Relaxed structures: Fm-3m Al(110) on Pmn21 AgCu2PS4(110)

11 cells of Al(110) on 2 of AgCu2PS4(110), with [2-21] along [1-11]; the film is strained by +1.1% and −2.9% in the plane and +0.9% along its normal. The learned potential PET-MAD placed the film on the substrate, for up to three pairs of terminations. DFT then relaxed up to 6 Å on each side of the interface, with the rest of the substrate held and the rest of the film rigid, and the same atoms of each slab alone.

The interface (Ag16Al99Cu32P16S64), relaxed in r2SCAN+rVV10:
227
Lattice="6.148 9.8216 0 -6.148 9.8216 0 0 0 44.8" pbc="T T F"
S -3.5 6.418 6.753
S 2.648 6.418 6.753
Ag 0.354 7.017 7.317
S -0.959 9.098 7.278
S 5.189 9.098 7.278
Ag 0.354 16.838 7.317
Cu -3.032 8.344 7.772
Cu 3.116 8.344 7.772
S -3.801 13.17 7.952
S 2.347 13.17 7.952
S -0.962 5.13 8.412
P -3.048 5.215 8.357
P 3.1 5.215 8.357
S -0.962 14.951 8.412
Cu 0.279 3.312 8.71
Cu 0.279 13.134 8.71
S -4.207 9.883 8.797
S 1.941 9.883 8.797
P -0.115 9.668 9.052
P 6.033 9.668 9.052
S -0.939 1.685 9.512
S -0.939 11.506 9.512
Cu -3.228 11.748 9.634
Cu 2.92 11.748 9.634
S 2.335 5.95 10.168
Cu 0.048 6.166 10.181
S 2.335 15.771 10.168
Cu 0.048 15.988 10.181
S -0.546 8.347 10.607
Ag -3.074 8.387 10.623
Ag 3.074 8.387 10.623
S -0.546 18.168 10.607
Ag 0.032 2.696 11.643
Ag 0.032 12.517 11.643
S -3.638 12.458 11.717
S 2.51 12.458 11.717
S -0.786 5.067 12.045
Cu -3.043 14.611 12.003
Cu 3.105 14.611 12.003
S -0.786 14.888 12.045
Cu 0.031 9.174 12.643
Cu 0.031 18.995 12.643
S -3.86 9.268 12.906
S 2.288 9.268 12.906
P -3.098 11.162 13.242
P 3.05 11.162 13.242
S -1.04 11.03 13.402
S 5.108 11.03 13.402
S 2.034 5.891 13.679
S 2.034 15.713 13.679
P -0.024 5.759 13.839
P -0.024 15.581 13.839
S -0.786 7.653 14.175
S -0.786 17.475 14.175
Cu -3.043 7.747 14.439
Cu 3.105 7.747 14.439
S -3.86 11.855 15.037
S 2.288 11.855 15.037
Cu 0.031 2.31 15.079
Cu 0.031 12.132 15.079
S -0.563 4.487 15.384
S -0.563 14.309 15.384
Ag -3.062 14.244 15.463
Ag 3.087 14.244 15.463
Ag 0.012 8.529 16.439
Ag 0.013 18.351 16.439
S -3.637 8.465 16.517
S 2.511 8.465 16.517
Cu -3.043 10.642 16.823
Cu 3.105 10.642 16.823
S -0.786 10.919 16.865
S 5.362 10.919 16.865
Cu 0.031 5.205 17.462
Cu 0.031 15.026 17.462
S 2.288 5.298 17.726
S 2.288 15.12 17.726
P -3.098 7.192 18.062
P 3.05 7.192 18.062
S -1.04 7.061 18.222
S -1.04 16.882 18.222
S -4.114 11.743 18.499
S 2.034 11.743 18.499
P -0.024 1.79 18.659
P -0.024 11.611 18.659
S -0.786 3.684 18.995
S -0.786 13.505 18.995
Cu -3.043 13.599 19.259
Cu 3.105 13.599 19.259
Cu 0.044 18.092 19.816
S -3.86 7.885 19.856
S 2.288 7.885 19.856
Cu 0.037 8.149 19.884
S -0.54 10.318 20.213
S 5.555 10.393 20.241
Ag -3.035 10.284 20.297
Ag 3.025 10.314 20.391
Ag 0.115 14.362 21.191
S 2.59 14.3 21.327
Ag 0.024 4.332 21.387
S 2.538 4.524 21.358
S -0.777 16.705 21.446
Cu -2.985 6.709 21.644
Cu 3.094 6.693 21.641
S -0.721 6.868 21.629
Cu -0.039 1.54 22.271
Cu -0.007 10.968 22.354
S -3.917 11.27 22.443
S 2.229 11.132 22.711
S -0.981 12.909 22.909
P 2.931 13.081 22.97
P -3.091 13.166 23.036
P -0.08 17.465 23.194
S 2.076 7.87 23.303
S -1.197 3.146 23.393
S -4.135 7.58 23.395
P 0.05 7.606 23.403
Cu -2.992 9.486 23.356
S 5.271 9.512 23.525
S -0.826 9.443 23.891
Cu 2.793 9.777 24.589
S 2.024 14.032 24.581
S -0.343 6.136 24.84
S -0.948 16.38 24.793
Cu -0.145 13.392 24.932
S 1.036 1.812 25.425
Ag -2.794 14.085 25.537
Cu -1.155 2.461 25.691
Al 4.814 8.662 25.763
Ag -3.991 7.992 25.899
Al 1.522 6.016 26.548
Al -1.854 6.718 26.65
Al 3.412 13.93 26.642
Al -1.583 9.475 26.742
Al 2.963 11.192 26.688
Al 2.307 8.568 26.773
Al -1.036 12.132 26.817
Al -5.474 9.973 26.917
Al -0.389 14.92 26.889
Al 1.277 3.376 26.997
Al 1.871 15.769 28.046
Al 4.014 6.813 28.132
Al 0.694 10.378 28.09
Al 1.296 13.039 28.109
Al -1.032 2.343 28.243
Al -0.46 5.001 28.206
Al 0.092 7.738 28.216
Al 4.557 9.469 28.303
Al -3.169 11.244 28.28
Al -2.613 13.955 28.262
Al -3.719 8.583 28.364
Al 1.833 5.89 29.591
Al -5.453 10.357 29.649
Al 2.918 11.255 29.645
Al -0.94 12.173 29.642
Al 3.483 13.939 29.62
Al 0.137 17.491 29.633
Al 1.265 3.203 29.702
Al -2.103 6.79 29.677
Al 2.35 8.576 29.682
Al -1.514 9.486 29.681
Al -0.372 14.835 29.664
Al -0.984 2.321 31.113
Al -0.406 5.011 31.098
Al 4.059 6.782 31.086
Al 0.144 7.675 31.107
Al -3.773 8.588 31.139
Al 4.612 9.461 31.116
Al 0.699 10.361 31.096
Al -3.198 11.251 31.111
Al 1.281 13.048 31.068
Al -2.625 13.929 31.097
Al 1.818 15.732 31.103
Al 1.268 3.218 32.535
Al 1.827 5.896 32.535
Al -2.085 6.789 32.535
Al 2.386 8.575 32.535
Al -1.526 9.468 32.535
Al -5.439 10.361 32.535
Al 2.945 11.254 32.535
Al -0.967 12.147 32.535
Al 3.504 13.932 32.535
Al -0.408 14.825 32.535
Al 0.151 17.504 32.535
Al -0.968 2.323 33.986
Al -0.409 5.002 33.986
Al 4.062 6.788 33.986
Al 0.15 7.68 33.986
Al -3.763 8.573 33.986
Al 4.621 9.466 33.986
Al 0.708 10.359 33.986
Al -3.204 11.252 33.986
Al 1.267 13.038 33.986
Al -2.645 13.931 33.986
Al 1.826 15.716 33.986
Al 1.269 3.215 35.364
Al 1.828 5.894 35.364
Al -2.084 6.786 35.364
Al 2.387 8.572 35.364
Al -1.525 9.465 35.364
Al -5.438 10.358 35.364
Al 2.946 11.251 35.364
Al -0.966 12.144 35.364
Al 3.505 13.929 35.364
Al -0.407 14.822 35.364
Al 0.152 17.501 35.364
Al -0.966 2.315 36.843
Al -0.408 4.994 36.843
Al 4.064 6.78 36.843
Al 0.151 7.673 36.843
Al -3.761 8.565 36.843
Al 4.623 9.458 36.843
Al 0.71 10.351 36.843
Al -3.202 11.244 36.843
Al 1.269 13.03 36.843
Al -2.643 13.923 36.843
Al 1.828 15.708 36.843
Al 1.27 3.206 38.178
Al 1.829 5.884 38.178
Al -2.084 6.777 38.178
Al 2.388 8.563 38.178
Al -1.525 9.456 38.178
Al -5.437 10.349 38.178
Al 2.946 11.242 38.178
Al -0.966 12.134 38.178
Al 3.505 13.92 38.178
Al -0.407 14.813 38.178
Al 0.152 17.491 38.178

The strained slab of Fm-3m Al(110) alone (Al99), relaxed in r2SCAN+rVV10:
99
Lattice="6.148 9.8216 0 -6.148 9.8216 0 0 0 25.6" pbc="T T F"
Al 1.274 3.211 7.165
Al 1.832 5.89 7.166
Al -2.078 6.784 7.166
Al 2.392 8.569 7.166
Al -1.519 9.461 7.167
Al -5.432 10.355 7.166
Al 2.951 11.248 7.165
Al -0.96 12.141 7.165
Al 3.51 13.927 7.165
Al -0.401 14.819 7.166
Al 0.156 17.497 7.166
Al -0.96 2.321 8.5
Al -0.402 5 8.501
Al 4.07 6.786 8.5
Al 0.157 7.679 8.501
Al -3.755 8.572 8.5
Al 4.628 9.464 8.5
Al 0.716 10.358 8.501
Al -3.196 11.251 8.499
Al 1.275 13.036 8.501
Al -2.637 13.929 8.5
Al 1.834 15.715 8.501
Al 1.276 3.221 9.973
Al 1.835 5.899 9.972
Al -2.078 6.792 9.973
Al 2.394 8.578 9.973
Al -1.519 9.471 9.973
Al -5.431 10.364 9.972
Al 2.953 11.257 9.972
Al -0.961 12.149 9.972
Al 3.511 13.936 9.972
Al -0.401 14.828 9.972
Al 0.158 17.507 9.972
Al -0.96 2.329 11.359
Al -0.401 5.008 11.359
Al 4.07 6.794 11.359
Al 0.158 7.687 11.359
Al -3.755 8.579 11.359
Al 4.629 9.472 11.359
Al 0.716 10.365 11.359
Al -3.196 11.258 11.358
Al 1.275 13.044 11.359
Al -2.638 13.937 11.358
Al 1.835 15.723 11.359
Al 1.276 3.225 12.792
Al 1.835 5.903 12.792
Al -2.077 6.796 12.792
Al 2.394 8.582 12.792
Al -1.518 9.475 12.792
Al -5.431 10.368 12.792
Al 2.953 11.261 12.792
Al -0.959 12.153 12.792
Al 3.512 13.939 12.792
Al -0.4 14.832 12.792
Al 0.158 17.511 12.792
Al -0.96 2.33 14.243
Al -0.402 5.008 14.243
Al 4.07 6.794 14.243
Al 0.157 7.687 14.243
Al -3.755 8.58 14.243
Al 4.629 9.473 14.243
Al 0.716 10.366 14.243
Al -3.196 11.259 14.243
Al 1.275 13.044 14.243
Al -2.637 13.937 14.243
Al 1.834 15.723 14.243
Al 1.277 3.222 15.621
Al 1.836 5.9 15.621
Al -2.076 6.793 15.621
Al 2.395 8.579 15.621
Al -1.517 9.472 15.621
Al -5.43 10.365 15.621
Al 2.954 11.258 15.621
Al -0.958 12.15 15.621
Al 3.513 13.936 15.621
Al -0.4 14.829 15.621
Al 0.159 17.508 15.621
Al -0.959 2.322 17.1
Al -0.4 5.001 17.1
Al 4.072 6.786 17.1
Al 0.159 7.679 17.1
Al -3.753 8.572 17.1
Al 4.631 9.465 17.1
Al 0.718 10.358 17.1
Al -3.194 11.251 17.1
Al 1.277 13.036 17.1
Al -2.635 13.929 17.1
Al 1.836 15.715 17.1
Al 1.278 3.212 18.435
Al 1.837 5.891 18.435
Al -2.076 6.784 18.435
Al 2.396 8.57 18.435
Al -1.517 9.462 18.435
Al -5.429 10.355 18.435
Al 2.954 11.248 18.435
Al -0.958 12.141 18.435
Al 3.513 13.927 18.435
Al -0.399 14.82 18.435
Al 0.16 17.498 18.435
